Relaxed structures from a DFT study of a neutral Mg atom on In's site in clean InN(0001)-2×2 with In adatoms

They can include metastable forms and reference structures, such as a clean host or a free molecule. Learned potentials proposed many of the starting structures, and made any amorphous part.

A slab (B3F9H9In62MgN60, net moment 2 μB), relaxed in r2SCAN+rVV10 with the first 45 atoms held:
144
Lattice="12.2549 0 0 -6.1275 10.6131 0 0 0 30" pbc="T T F"
F 0.753 0.077 6
F 2.754 1.078 6
F 8.748 2.382 6
F 6.88 3.615 6
F 8.882 4.616 6
F 2.62 5.92 6
F 0.753 7.153 6
F 2.754 8.154 6
F -3.507 9.457 6
B 2.042 0 6.457
B 8.17 3.538 6.457
B 2.042 7.075 6.457
H 8.17 0 6.987
H -1.021 1.769 6.987
H 5.106 1.769 6.987
H 2.042 3.538 6.987
H -1.021 5.307 6.987
H 5.106 5.307 6.987
H -4.085 7.075 6.987
H -1.021 8.844 6.987
H 5.106 8.844 6.987
N 2.042 0 7.997
N 8.17 0 7.997
N -1.021 1.769 7.997
N 5.106 1.769 7.997
N 2.042 3.538 7.997
N 8.17 3.538 7.997
N -1.021 5.307 7.997
N 5.106 5.307 7.997
N -4.085 7.075 7.997
N 2.042 7.075 7.997
N -1.021 8.844 7.997
N 5.106 8.844 7.997
In 4.085 0 8.685
In 10.213 0 8.685
In 1.021 1.769 8.685
In 7.149 1.769 8.685
In -2.042 3.538 8.685
In 4.085 3.538 8.685
In 1.021 5.307 8.685
In 7.149 5.307 8.685
In -2.043 7.075 8.685
In 4.085 7.075 8.685
In -5.106 8.844 8.685
In 1.021 8.844 8.685
N 10.21 0.002 10.836
N 1.016 1.777 10.843
N 7.146 1.761 10.848
N -2.036 3.536 10.846
N 4.084 3.539 10.837
N 1.02 5.298 10.846
N 7.144 5.314 10.843
N -2.043 7.078 10.836
N 4.093 7.073 10.847
N 7.147 8.837 10.846
N 1.016 8.852 10.843
N -2.034 10.612 10.848
In 2.041 0.004 11.53
In 8.167 3.541 11.53
In -1.021 5.306 11.544
In 2.041 7.078 11.529
In 5.107 8.844 11.544
In -1.018 1.769 11.555
In 5.107 1.768 11.551
In 2.04 3.534 11.557
In 5.11 5.307 11.557
In 8.168 7.072 11.555
In -1.017 8.845 11.556
In 2.039 10.61 11.557
N 2.038 0.009 13.7
N -1.015 1.768 13.714
N 5.105 1.771 13.709
N 2.04 3.53 13.717
N 8.165 3.546 13.7
N -1.022 5.308 13.699
N 5.115 5.305 13.717
N 2.039 7.082 13.697
N 8.168 7.07 13.714
N -1.013 8.844 13.717
N 5.105 8.846 13.699
N 2.039 10.606 13.717
In 4.081 0 14.39
In 1.02 1.767 14.433
In 7.151 1.772 14.39
In -2.044 3.541 14.386
In 4.085 3.539 14.399
In 1.02 5.31 14.386
In 7.152 5.307 14.433
In -2.041 7.073 14.394
In 4.083 7.079 14.386
In -5.108 8.847 14.385
In 1.024 8.84 14.433
In 4.086 10.611 14.395
N -2.043 3.543 16.543
N 1.016 5.305 16.544
N -2.038 7.072 16.549
N 4.088 7.079 16.543
N 7.143 8.847 16.542
N 1.012 1.768 16.625
N 7.15 1.77 16.554
N 4.084 3.539 16.561
N 7.153 5.313 16.626
N 1.025 8.836 16.626
N -2.045 10.612 16.554
N 4.085 10.608 16.55
In 8.189 0.021 17.248
In 5.106 1.768 17.246
In 2.049 3.567 17.248
In 5.077 5.316 17.25
In -1.05 8.837 17.249
In 11.187 1.771 17.257
In 8.191 3.516 17.251
In -1.021 5.306 17.269
In 2.066 7.035 17.259
In -4.063 7.117 17.256
In 5.106 8.844 17.269
In -4.078 10.584 17.25
N 8.185 0.023 19.446
N 5.108 1.771 19.396
N 11.174 1.77 19.444
N 8.188 3.515 19.45
N 2.053 3.563 19.446
N -1.02 5.306 19.374
N 5.078 5.312 19.448
N 2.073 7.024 19.445
N -4.055 7.129 19.44
N -1.049 8.841 19.447
N 5.106 8.845 19.374
N -4.074 10.587 19.448
In 0.992 1.768 19.807
In 7.164 5.333 19.805
In 1.035 8.818 19.807
In 7.16 1.769 20.193
In 4.079 3.548 20.189
In -2.047 10.605 20.184
In -2.036 3.547 20.299
In 1.012 5.306 20.295
In -2.04 7.065 20.3
In 4.09 7.086 20.299
In 7.138 8.842 20.302
In 4.089 10.605 20.292
Mg 5.106 1.773 22.272
In -1.015 5.31 22.274
In 5.103 8.854 22.274

A slab (B3F9H9In62MgN60), relaxed in r2SCAN+rVV10 with the first 45 atoms held:
144
Lattice="12.2549 0 0 -6.1275 10.6131 0 0 0 30" pbc="T T F"
F 0.753 0.077 6
F 2.754 1.078 6
F 8.748 2.382 6
F 6.88 3.615 6
F 8.882 4.616 6
F 2.62 5.92 6
F 0.753 7.153 6
F 2.754 8.154 6
F -3.507 9.457 6
B 2.042 0 6.457
B 8.17 3.538 6.457
B 2.042 7.075 6.457
H 8.17 0 6.987
H -1.021 1.769 6.987
H 5.106 1.769 6.987
H 2.042 3.538 6.987
H -1.021 5.307 6.987
H 5.106 5.307 6.987
H -4.085 7.075 6.987
H -1.021 8.844 6.987
H 5.106 8.844 6.987
N 2.042 0 7.997
N 8.17 0 7.997
N -1.021 1.769 7.997
N 5.106 1.769 7.997
N 2.042 3.538 7.997
N 8.17 3.538 7.997
N -1.021 5.307 7.997
N 5.106 5.307 7.997
N -4.085 7.075 7.997
N 2.042 7.075 7.997
N -1.021 8.844 7.997
N 5.106 8.844 7.997
In 4.085 0 8.685
In 10.213 0 8.685
In 1.021 1.769 8.685
In 7.149 1.769 8.685
In -2.042 3.538 8.685
In 4.085 3.538 8.685
In 1.021 5.307 8.685
In 7.149 5.307 8.685
In -2.043 7.075 8.685
In 4.085 7.075 8.685
In -5.106 8.844 8.685
In 1.021 8.844 8.685
N 4.095 0.002 10.848
N 10.209 0.002 10.834
N 1.019 1.779 10.844
N 7.143 1.761 10.848
N -2.037 3.536 10.845
N 4.085 3.537 10.836
N 1.022 5.295 10.847
N 7.141 5.313 10.844
N -2.042 7.079 10.834
N 4.095 7.069 10.847
N 7.147 8.838 10.845
N 1.016 8.853 10.842
In 2.042 0.004 11.53
In -1.018 1.77 11.55
In 8.166 3.54 11.531
In -1.02 5.306 11.541
In 2.041 7.078 11.526
In 8.167 7.072 11.55
In 5.106 8.843 11.541
In 5.105 1.771 11.559
In 2.046 3.533 11.564
In 5.108 5.301 11.564
In -1.018 8.847 11.556
In 2.038 10.612 11.556
N 2.04 0.009 13.699
N -1.017 1.768 13.706
N 5.104 1.774 13.719
N 2.052 3.529 13.727
N 8.164 3.544 13.7
N -1.021 5.309 13.693
N 5.109 5.294 13.727
N 2.038 7.084 13.693
N 8.169 7.071 13.706
N -1.015 8.847 13.716
N 5.104 8.846 13.693
N 2.037 10.61 13.716
In 4.081 0.002 14.398
In 1.016 1.766 14.426
In 7.149 1.773 14.398
In -2.043 3.541 14.381
In 4.089 3.531 14.444
In 1.021 5.31 14.38
In 7.153 5.309 14.425
In -2.041 7.074 14.389
In 4.082 7.078 14.379
In -5.109 8.847 14.381
In 1.023 8.842 14.429
In 4.086 10.612 14.39
N -2.041 3.546 16.535
N 1.015 5.308 16.533
N -2.039 7.072 16.541
N 4.087 7.081 16.533
N 7.14 8.846 16.535
N 4.085 10.609 16.543
N 0.999 1.766 16.61
N 7.153 1.772 16.565
N 4.094 3.521 16.628
N 7.161 5.323 16.609
N 1.024 8.839 16.618
N -2.048 10.61 16.564
In 8.195 3.531 17.244
In 2.065 7.037 17.248
In -4.091 10.587 17.244
In 8.194 0.019 17.251
In 5.128 1.73 17.291
In 11.179 1.772 17.26
In 2.021 3.562 17.251
In -1.021 5.309 17.264
In 5.095 5.338 17.251
In -4.06 7.123 17.256
In -1.05 8.831 17.25
In 5.104 8.846 17.265
N 8.177 0.038 19.442
N 11.157 1.775 19.445
N 2.084 3.545 19.446
N 8.204 3.563 19.433
N -1.003 5.314 19.366
N 5.077 5.276 19.448
N 2.072 7.026 19.429
N -4.05 7.144 19.439
N 5.09 8.836 19.366
N -1.058 8.853 19.441
N -4.122 10.594 19.434
N 5.104 1.774 19.475
Mg 4.091 3.528 19.705
In 0.978 1.798 19.803
In 7.143 5.36 19.801
In 1.033 8.821 19.794
In 4.009 0 20.168
In 7.186 1.838 20.172
In -2.031 3.567 20.304
In 1.043 5.279 20.259
In 4.098 7.047 20.261
In -2.034 7.071 20.291
In 7.12 8.845 20.308
In 4.08 10.603 20.288
In 5.58 0.947 22.336
In -0.964 5.335 22.255
In 5.061 8.823 22.253

A slab (B3F9H9In62MgN60, net moment 2 μB), relaxed in r2SCAN+rVV10 with the first 45 atoms held:
144
Lattice="12.2549 0 0 -6.1275 10.6131 0 0 0 30" pbc="T T F"
F 0.753 0.077 6
F 2.754 1.078 6
F 8.748 2.382 6
F 6.88 3.615 6
F 8.882 4.616 6
F 2.62 5.92 6
F 0.753 7.153 6
F 2.754 8.154 6
F -3.507 9.457 6
B 2.042 0 6.457
B 8.17 3.538 6.457
B 2.042 7.075 6.457
H 8.17 0 6.987
H -1.021 1.769 6.987
H 5.106 1.769 6.987
H 2.042 3.538 6.987
H -1.021 5.307 6.987
H 5.106 5.307 6.987
H -4.085 7.075 6.987
H -1.021 8.844 6.987
H 5.106 8.844 6.987
N 2.042 0 7.997
N 8.17 0 7.997
N -1.021 1.769 7.997
N 5.106 1.769 7.997
N 2.042 3.538 7.997
N 8.17 3.538 7.997
N -1.021 5.307 7.997
N 5.106 5.307 7.997
N -4.085 7.075 7.997
N 2.042 7.075 7.997
N -1.021 8.844 7.997
N 5.106 8.844 7.997
In 4.085 0 8.685
In 10.213 0 8.685
In 1.021 1.769 8.685
In 7.149 1.769 8.685
In -2.042 3.538 8.685
In 4.085 3.538 8.685
In 1.021 5.307 8.685
In 7.149 5.307 8.685
In -2.043 7.075 8.685
In 4.085 7.075 8.685
In -5.106 8.844 8.685
In 1.021 8.844 8.685
N 10.211 -0.001 10.835
N 1.017 1.776 10.842
N 7.146 1.76 10.848
N -2.035 3.537 10.844
N 4.086 3.539 10.835
N 1.019 5.299 10.845
N 7.144 5.315 10.844
N -2.045 7.079 10.836
N 4.094 7.073 10.849
N 7.145 8.836 10.846
N 1.016 8.852 10.842
N -2.034 10.612 10.847
In 2.041 0.001 11.528
In -1.019 1.769 11.55
In 8.168 3.541 11.528
In -1.02 5.307 11.544
In 2.04 7.079 11.53
In 5.106 1.768 11.552
In 2.042 3.536 11.552
In 5.11 5.305 11.559
In 8.167 7.074 11.558
In -1.017 8.846 11.558
In 5.107 8.844 11.552
In 2.041 10.608 11.557
N 2.038 0.004 13.695
N -1.018 1.767 13.705
N 5.103 1.771 13.71
N 2.044 3.535 13.707
N 8.167 3.546 13.696
N -1.021 5.309 13.697
N 5.112 5.3 13.721
N 2.036 7.084 13.698
N 8.166 7.072 13.719
N -1.012 8.845 13.718
N 5.105 8.848 13.711
N 2.042 10.604 13.717
In 4.078 -0.001 14.393
In 10.214 0.005 14.405
In 1.021 1.771 14.414
In 7.152 1.771 14.382
In -2.041 3.539 14.385
In 4.08 3.535 14.41
In 1.021 5.308 14.389
In 7.152 5.303 14.429
In -2.039 7.073 14.393
In 4.079 7.075 14.381
In 1.023 8.842 14.439
In -5.106 8.851 14.399
N 7.156 1.767 16.542
N -2.036 3.542 16.537
N 1.018 5.305 16.542
N -2.04 7.074 16.549
N 4.08 7.068 16.542
N 10.214 0.007 16.566
N 1.016 1.778 16.581
N 4.081 3.53 16.576
N 7.155 5.305 16.622
N 1.021 8.842 16.633
N 7.143 8.852 16.567
N -2.051 10.612 16.556
In 5.121 1.757 17.235
In 8.201 3.506 17.25
In 5.081 5.309 17.242
In -4.061 7.104 17.245
In 5.089 8.836 17.235
In 2.041 0.008 17.262
In 8.184 0.028 17.26
In 11.22 1.786 17.277
In 2.032 3.557 17.276
In -1.02 5.307 17.266
In 2.056 7.035 17.265
In -1.059 8.84 17.26
N 2.004 0.051 19.44
N 5.144 1.742 19.38
N -0.99 1.797 19.437
N 2.017 3.524 19.446
N 8.208 3.51 19.433
N -1.021 5.325 19.37
N 5.087 5.288 19.449
N 2.064 7.035 19.449
N -4.07 7.12 19.449
N 5.068 8.817 19.38
N 8.195 0.03 19.466
N -1.066 8.855 19.456
Mg 1.006 1.795 19.805
In 7.172 5.302 19.808
In 1.018 8.832 19.812
In 4.044 3.493 20.044
In 10.267 0.058 20.125
In -5.124 8.897 20.063
In 4.014 0.008 20.161
In -2.005 3.531 20.25
In 7.198 1.795 20.305
In 1.022 5.276 20.266
In 4.067 7.022 20.315
In -2.038 7.074 20.325
In 5.142 1.66 22.243
In 5.011 8.862 22.244
In -1.002 5.28 22.256

A slab (B3F9H9In62MgN60, net moment 2 μB), relaxed in r2SCAN+rVV10 with the first 45 atoms held:
144
Lattice="12.2549 0 0 -6.1275 10.6131 0 0 0 30" pbc="T T F"
F 0.753 0.077 6
F 2.754 1.078 6
F 8.748 2.382 6
F 6.88 3.615 6
F 8.882 4.616 6
F 2.62 5.92 6
F 0.753 7.153 6
F 2.754 8.154 6
F -3.507 9.457 6
B 2.042 0 6.457
B 8.17 3.538 6.457
B 2.042 7.075 6.457
H 8.17 0 6.987
H -1.021 1.769 6.987
H 5.106 1.769 6.987
H 2.042 3.538 6.987
H -1.021 5.307 6.987
H 5.106 5.307 6.987
H -4.085 7.075 6.987
H -1.021 8.844 6.987
H 5.106 8.844 6.987
N 2.042 0 7.997
N 8.17 0 7.997
N -1.021 1.769 7.997
N 5.106 1.769 7.997
N 2.042 3.538 7.997
N 8.17 3.538 7.997
N -1.021 5.307 7.997
N 5.106 5.307 7.997
N -4.085 7.075 7.997
N 2.042 7.075 7.997
N -1.021 8.844 7.997
N 5.106 8.844 7.997
In 4.085 0 8.685
In 10.213 0 8.685
In 1.021 1.769 8.685
In 7.149 1.769 8.685
In -2.042 3.538 8.685
In 4.085 3.538 8.685
In 1.021 5.307 8.685
In 7.149 5.307 8.685
In -2.043 7.075 8.685
In 4.085 7.075 8.685
In -5.106 8.844 8.685
In 1.021 8.844 8.685
N 10.209 0.003 10.835
N 1.018 1.778 10.842
N 7.145 1.761 10.843
N -2.036 3.537 10.849
N 4.083 3.538 10.832
N 1.02 5.295 10.848
N 7.143 5.314 10.845
N -2.042 7.078 10.836
N 4.094 7.071 10.847
N 7.149 8.837 10.846
N 1.016 8.854 10.844
N -2.033 10.611 10.844
In 2.044 0.005 11.531
In 5.107 1.769 11.549
In 8.165 3.536 11.533
In -1.021 5.307 11.548
In 2.04 7.079 11.525
In 5.107 8.844 11.54
In 8.164 0.001 11.559
In -1.015 1.769 11.552
In 2.045 3.532 11.562
In 5.107 5.301 11.559
In 8.169 7.073 11.554
In -1.019 8.848 11.56
N 2.041 0.012 13.696
N 8.163 0 13.718
N -1.012 1.766 13.712
N 5.104 1.772 13.692
N 2.048 3.526 13.721
N 8.159 3.538 13.703
N -1.021 5.309 13.706
N 5.108 5.296 13.717
N -4.082 7.074 13.715
N 2.038 7.082 13.695
N -1.016 8.846 13.719
N 5.107 8.848 13.692
In 4.085 0.012 14.412
In 1.022 1.764 14.434
In 7.13 1.77 14.426
In 4.092 3.521 14.438
In 10.207 3.535 14.375
In 1.028 5.305 14.379
In 7.149 5.308 14.414
In -2.038 7.078 14.402
In 4.087 7.078 14.373
In 1.024 8.843 14.423
In -5.106 8.855 14.38
In 4.083 10.611 14.387
N 10.206 3.538 16.537
N 1.027 5.299 16.544
N 4.095 7.085 16.529
N -5.11 8.859 16.538
N 4.083 10.606 16.543
N 4.106 0.046 16.552
N 1.01 1.764 16.631
N 7.088 1.77 16.579
N 4.111 3.49 16.59
N 7.15 5.323 16.607
N -2.029 7.076 16.573
N 1.029 8.84 16.617
In 8.173 0.051 17.21
Mg 5.093 1.752 17.214
In 11.187 1.763 17.242
In 8.16 3.501 17.193
In 2.082 3.552 17.221
In -1.011 5.289 17.222
In 5.064 5.292 17.202
In 2.072 7.045 17.225
In -4.077 7.12 17.219
In -1.054 8.895 17.213
In -4.032 10.588 17.238
In 5.109 8.847 17.258
N 5.067 1.714 19.305
N 8.197 0.043 19.427
N 11.177 1.771 19.439
N 8.175 3.537 19.403
N -0.998 5.263 19.372
N 5.065 5.333 19.411
N -4.066 7.119 19.433
N 2.078 7.055 19.416
N -1.042 8.844 19.43
N 5.106 8.848 19.366
N -4.074 10.569 19.432
N 2.049 3.568 19.452
In 1.006 1.75 19.772
In 7.133 5.33 19.78
In 1.04 8.852 19.768
In 7.094 1.788 20.025
In 4.125 3.509 20.033
In -2.017 7.047 20.045
In 10.169 3.516 20.242
In 1.056 5.34 20.228
In 4.09 7.092 20.285
In 7.136 8.856 20.289
In -2.066 10.591 20.279
In 4.087 10.605 20.29
In 5.106 1.753 22.24
In -0.955 5.18 22.251
In 5.109 8.843 22.268

A slab (B3F9H9In62MgN60, net moment 2 μB), relaxed in r2SCAN+rVV10 with the first 45 atoms held:
144
Lattice="12.2549 0 0 -6.1275 10.6131 0 0 0 30" pbc="T T F"
F 0.753 0.077 6
F 2.754 1.078 6
F 8.748 2.382 6
F 6.88 3.615 6
F 8.882 4.616 6
F 2.62 5.92 6
F 0.753 7.153 6
F 2.754 8.154 6
F -3.507 9.457 6
B 2.042 0 6.457
B 8.17 3.538 6.457
B 2.042 7.075 6.457
H 8.17 0 6.987
H -1.021 1.769 6.987
H 5.106 1.769 6.987
H 2.042 3.538 6.987
H -1.021 5.307 6.987
H 5.106 5.307 6.987
H -4.085 7.075 6.987
H -1.021 8.844 6.987
H 5.106 8.844 6.987
N 2.042 0 7.997
N 8.17 0 7.997
N -1.021 1.769 7.997
N 5.106 1.769 7.997
N 2.042 3.538 7.997
N 8.17 3.538 7.997
N -1.021 5.307 7.997
N 5.106 5.307 7.997
N -4.085 7.075 7.997
N 2.042 7.075 7.997
N -1.021 8.844 7.997
N 5.106 8.844 7.997
In 4.085 0 8.685
In 10.213 0 8.685
In 1.021 1.769 8.685
In 7.149 1.769 8.685
In -2.042 3.538 8.685
In 4.085 3.538 8.685
In 1.021 5.307 8.685
In 7.149 5.307 8.685
In -2.043 7.075 8.685
In 4.085 7.075 8.685
In -5.106 8.844 8.685
In 1.021 8.844 8.685
N 4.092 0 10.849
N 10.212 0.005 10.835
N 1.018 1.78 10.839
N 7.143 1.761 10.846
N -2.032 3.536 10.849
N 4.081 3.54 10.834
N 1.021 5.296 10.844
N 7.14 5.315 10.843
N -2.042 7.075 10.836
N 4.091 7.069 10.848
N 1.019 8.849 10.843
N 7.149 8.838 10.846
In 2.037 0.009 11.533
In 8.168 3.541 11.524
In 2.038 7.072 11.536
In 5.106 8.842 11.537
In -1.01 1.77 11.559
In 5.103 1.775 11.552
In 2.04 3.535 11.567
In -1.013 5.306 11.552
In 5.106 5.301 11.562
In 8.168 7.071 11.551
In -1.017 8.845 11.55
In 2.039 10.61 11.55
N 2.031 0.017 13.701
N -1.003 1.767 13.718
N 5.1 1.78 13.707
N 2.04 3.532 13.719
N 8.163 3.547 13.692
N -1.012 5.309 13.707
N 5.108 5.297 13.722
N 2.033 7.075 13.705
N 8.169 7.068 13.709
N -1.011 8.842 13.71
N 5.104 8.845 13.688
N 2.039 10.607 13.709
In 4.08 0.001 14.367
In 7.147 1.773 14.377
In 4.072 3.537 14.445
In 10.21 3.537 14.367
In 1.028 5.299 14.436
In 7.147 5.306 14.426
In -2.04 7.073 14.387
In 4.083 7.079 14.376
In -5.109 8.849 14.373
In 1.026 8.841 14.426
In 4.088 10.611 14.382
In 1.03 1.779 14.479
N 7.144 1.771 16.541
N 10.202 3.537 16.525
N -2.04 7.072 16.548
N 4.09 7.087 16.533
N 7.142 8.841 16.529
N -2.04 10.606 16.526
N 4.085 10.606 16.535
N 4.033 3.533 16.601
N 1.042 5.261 16.593
N 7.146 5.315 16.621
N 1.031 8.846 16.621
N 1.041 1.804 16.666
In 8.194 0.036 17.234
In 5.089 1.773 17.203
In 11.211 1.768 17.209
In 8.186 3.515 17.229
Mg 2.05 3.555 17.206
In -1.007 5.292 17.203
In 5.054 5.3 17.214
In 2.062 7.026 17.216
In -4.07 7.115 17.234
In -1.048 8.849 17.226
In -4.076 10.593 17.21
In 5.107 8.846 17.255
N 8.196 0.057 19.433
N 5.122 1.73 19.359
N 11.183 1.753 19.403
N 8.204 3.531 19.425
N 2.054 3.562 19.395
N -1.062 5.299 19.36
N 5.08 5.326 19.432
N -4.05 7.127 19.434
N 2.071 7.064 19.432
N 5.102 8.837 19.362
N -1.043 8.872 19.424
N -4.075 10.561 19.405
In 1.015 1.761 19.679
In 7.16 5.331 19.78
In 1.038 8.868 19.781
In 4.091 3.516 19.988
In 0.999 5.303 19.996
In 7.171 1.805 20.206
In -2.021 7.112 20.195
In 10.225 3.489 20.256
In 4.091 7.087 20.311
In 7.134 8.847 20.275
In -2.092 10.602 20.251
In 4.095 10.602 20.27
In 5.165 1.679 22.234
In -1.131 5.315 22.234
In 5.119 8.873 22.264

A slab (B3F9H9In62MgN60, net moment 2 μB), relaxed in r2SCAN+rVV10 with the first 45 atoms held:
144
Lattice="12.2549 0 0 -6.1275 10.6131 0 0 0 30" pbc="T T F"
F 0.753 0.077 6
F 2.754 1.078 6
F 8.748 2.382 6
F 6.88 3.615 6
F 8.882 4.616 6
F 2.62 5.92 6
F 0.753 7.153 6
F 2.754 8.154 6
F -3.507 9.457 6
B 2.042 0 6.457
B 8.17 3.538 6.457
B 2.042 7.075 6.457
H 8.17 0 6.987
H -1.021 1.769 6.987
H 5.106 1.769 6.987
H 2.042 3.538 6.987
H -1.021 5.307 6.987
H 5.106 5.307 6.987
H -4.085 7.075 6.987
H -1.021 8.844 6.987
H 5.106 8.844 6.987
N 2.042 0 7.997
N 8.17 0 7.997
N -1.021 1.769 7.997
N 5.106 1.769 7.997
N 2.042 3.538 7.997
N 8.17 3.538 7.997
N -1.021 5.307 7.997
N 5.106 5.307 7.997
N -4.085 7.075 7.997
N 2.042 7.075 7.997
N -1.021 8.844 7.997
N 5.106 8.844 7.997
In 4.085 0 8.685
In 10.213 0 8.685
In 1.021 1.769 8.685
In 7.149 1.769 8.685
In -2.042 3.538 8.685
In 4.085 3.538 8.685
In 1.021 5.307 8.685
In 7.149 5.307 8.685
In -2.043 7.075 8.685
In 4.085 7.075 8.685
In -5.106 8.844 8.685
In 1.021 8.844 8.685
N 4.094 0.005 10.847
N 10.211 0.001 10.837
N 1.022 1.782 10.843
N 7.14 1.761 10.846
N -2.033 3.535 10.846
N 4.084 3.54 10.823
N 1.026 5.293 10.845
N 7.137 5.314 10.844
N -2.044 7.079 10.835
N 4.095 7.067 10.848
N 7.145 8.836 10.847
N 1.016 8.853 10.841
In 2.041 0.004 11.522
In 8.163 0.001 11.55
In -1.011 1.769 11.548
In 8.165 3.54 11.519
In -1.013 5.307 11.534
In 2.041 7.078 11.52
In 5.104 8.838 11.542
In -1.019 8.851 11.549
In 5.099 1.783 11.578
In 2.058 3.535 11.588
In 5.102 5.291 11.588
In 8.164 7.068 11.55
N 2.033 0.002 13.695
N -1.007 1.765 13.71
N 5.078 1.818 13.721
N 2.097 3.534 13.734
N 8.171 3.543 13.689
N -1.013 5.314 13.688
N 5.085 5.256 13.737
N 2.032 7.09 13.69
N 8.167 7.065 13.714
N -1.016 8.848 13.71
N 5.098 8.841 13.702
N 2.035 10.612 13.712
In 4.093 0.034 14.345
In -2.04 3.545 14.349
In 1.045 5.287 14.35
In 4.086 7.04 14.347
In 10.209 0.001 14.368
In 1.049 1.796 14.392
In 7.114 1.781 14.351
Mg 4.086 3.533 14.378
In 7.117 5.294 14.389
In -2.037 7.074 14.368
In 1.021 8.843 14.415
In 7.144 8.845 14.365
N 10.206 0.001 16.537
N 7.153 1.766 16.531
N 4.09 3.527 16.494
N -2.034 3.551 16.512
N 1.012 5.314 16.521
N -2.034 7.072 16.531
N 4.077 7.077 16.522
N 7.135 8.845 16.546
N -2.044 10.604 16.519
N 1.016 1.774 16.607
N 7.16 5.309 16.602
N 1.019 8.843 16.623
In 5.07 5.288 17.149
In 8.181 0.029 17.222
In 5.096 1.774 17.163
In 11.195 1.781 17.199
In 8.199 3.51 17.192
In 2.078 3.577 17.161
In -1.015 5.308 17.237
In 2.056 7.037 17.225
In -4.057 7.101 17.195
In -1.062 8.845 17.228
In 5.082 8.838 17.199
In -4.067 10.596 17.188
N 5.115 1.717 19.333
N 8.189 0.036 19.442
N 11.192 1.794 19.396
N 8.212 3.518 19.393
N 2.065 3.587 19.399
N -1.017 5.316 19.35
N 5.094 5.305 19.382
N 2.067 7.038 19.425
N -4.058 7.119 19.413
N -1.068 8.846 19.425
N 5.057 8.843 19.353
N -4.083 10.598 19.405
In 1.011 1.798 19.73
In 7.171 5.31 19.735
In 1.014 8.834 19.763
In 4.112 3.509 20.005
In 7.107 8.851 20.038
In 10.228 0.045 20.207
In 7.159 1.806 20.153
In 4.085 7.03 20.225
In -2.031 3.558 20.262
In 1.014 5.312 20.266
In -2.031 7.072 20.276
In -2.076 10.584 20.258
In 5.154 1.694 22.229
In 4.961 8.835 22.237
In -1.017 5.307 22.253

A slab (B3F9H9In62MgN60, net moment 2 μB), relaxed in r2SCAN+rVV10 with the first 45 atoms held:
144
Lattice="12.2549 0 0 -6.1275 10.6131 0 0 0 30" pbc="T T F"
F 0.753 0.077 6
F 2.754 1.078 6
F 8.748 2.382 6
F 6.88 3.615 6
F 8.882 4.616 6
F 2.62 5.92 6
F 0.753 7.153 6
F 2.754 8.154 6
F -3.507 9.457 6
B 2.042 0 6.457
B 8.17 3.538 6.457
B 2.042 7.075 6.457
H 8.17 0 6.987
H -1.021 1.769 6.987
H 5.106 1.769 6.987
H 2.042 3.538 6.987
H -1.021 5.307 6.987
H 5.106 5.307 6.987
H -4.085 7.075 6.987
H -1.021 8.844 6.987
H 5.106 8.844 6.987
N 2.042 0 7.997
N 8.17 0 7.997
N -1.021 1.769 7.997
N 5.106 1.769 7.997
N 2.042 3.538 7.997
N 8.17 3.538 7.997
N -1.021 5.307 7.997
N 5.106 5.307 7.997
N -4.085 7.075 7.997
N 2.042 7.075 7.997
N -1.021 8.844 7.997
N 5.106 8.844 7.997
In 4.085 0 8.685
In 10.213 0 8.685
In 1.021 1.769 8.685
In 7.149 1.769 8.685
In -2.042 3.538 8.685
In 4.085 3.538 8.685
In 1.021 5.307 8.685
In 7.149 5.307 8.685
In -2.043 7.075 8.685
In 4.085 7.075 8.685
In -5.106 8.844 8.685
In 1.021 8.844 8.685
N 4.088 -0.001 10.848
N 10.215 0.008 10.834
N 1.017 1.778 10.829
N 7.148 1.761 10.847
N -2.03 3.532 10.847
N 4.077 3.538 10.836
N 1.022 5.291 10.848
N 7.143 5.315 10.845
N -2.043 7.079 10.836
N 4.091 7.071 10.846
N -5.105 8.842 10.845
N 1.016 8.852 10.843
In 5.104 1.769 11.54
In 8.174 3.541 11.522
In -1.019 5.305 11.54
In 5.105 5.3 11.55
In 2.037 7.073 11.522
In 8.167 7.079 11.55
In 5.108 8.846 11.532
In 2.046 10.61 11.548
In 2.032 0.018 11.559
In -1 1.769 11.585
In 2.032 3.519 11.59
In -1.02 8.849 11.552
N 2.008 0.057 13.713
N -0.959 1.767 13.73
N 5.109 1.771 13.699
N 2.014 3.483 13.738
N 8.172 3.548 13.695
N -1.024 5.315 13.699
N 5.108 5.296 13.714
N 2.032 7.081 13.694
N 8.166 7.077 13.714
N -1.015 8.848 13.716
N 5.102 8.843 13.685
N 2.048 10.604 13.71
In 4.043 0.009 14.344
In -2.017 3.512 14.345
In 1.033 5.276 14.349
In -5.102 8.886 14.346
In 10.241 0.022 14.358
Mg 1.019 1.766 14.414
In 7.151 1.77 14.356
In 4.05 3.526 14.369
In 7.149 5.308 14.398
In -2.041 7.075 14.379
In 4.082 7.081 14.353
In 1.024 8.844 14.41
N 7.148 1.77 16.529
N 10.209 3.541 16.519
N 1.025 5.314 16.526
N 4.086 7.087 16.517
N 7.137 8.844 16.516
N -2.044 10.607 16.518
N 4.085 10.604 16.525
N 1.014 1.767 16.586
N 4.09 3.532 16.554
N 7.144 5.316 16.602
N -2.037 7.07 16.559
N 1.026 8.85 16.616
In 8.2 0.035 17.213
In 5.105 1.749 17.192
In 11.212 1.764 17.182
In 2.036 3.544 17.172
In 8.186 3.52 17.188
In -1.009 5.288 17.196
In 5.068 5.322 17.196
In 2.068 7.047 17.213
In -4.082 7.119 17.198
In 5.106 8.848 17.233
In -1.05 8.857 17.207
In -4.085 10.597 17.182
N 5.1 1.723 19.348
N 5.104 8.846 19.347
N 8.189 0.057 19.422
N 11.169 1.773 19.402
N 8.171 3.538 19.39
N 2.052 3.574 19.421
N -0.991 5.27 19.352
N 5.063 5.325 19.411
N -4.067 7.121 19.415
N 2.077 7.064 19.407
N -1.049 8.852 19.43
N -4.078 10.569 19.39
In 0.998 1.755 19.701
In 7.135 5.334 19.764
In 1.039 8.861 19.758
In 4.103 3.519 20.036
In -2.021 7.042 20.037
In 7.15 1.804 20.151
In 10.177 3.52 20.201
In 1.06 5.343 20.218
In 4.088 7.098 20.28
In 7.134 8.859 20.264
In -2.102 10.587 20.259
In 4.092 10.61 20.257
In 5.154 1.673 22.234
In -0.954 5.168 22.236
In 5.112 8.86 22.251
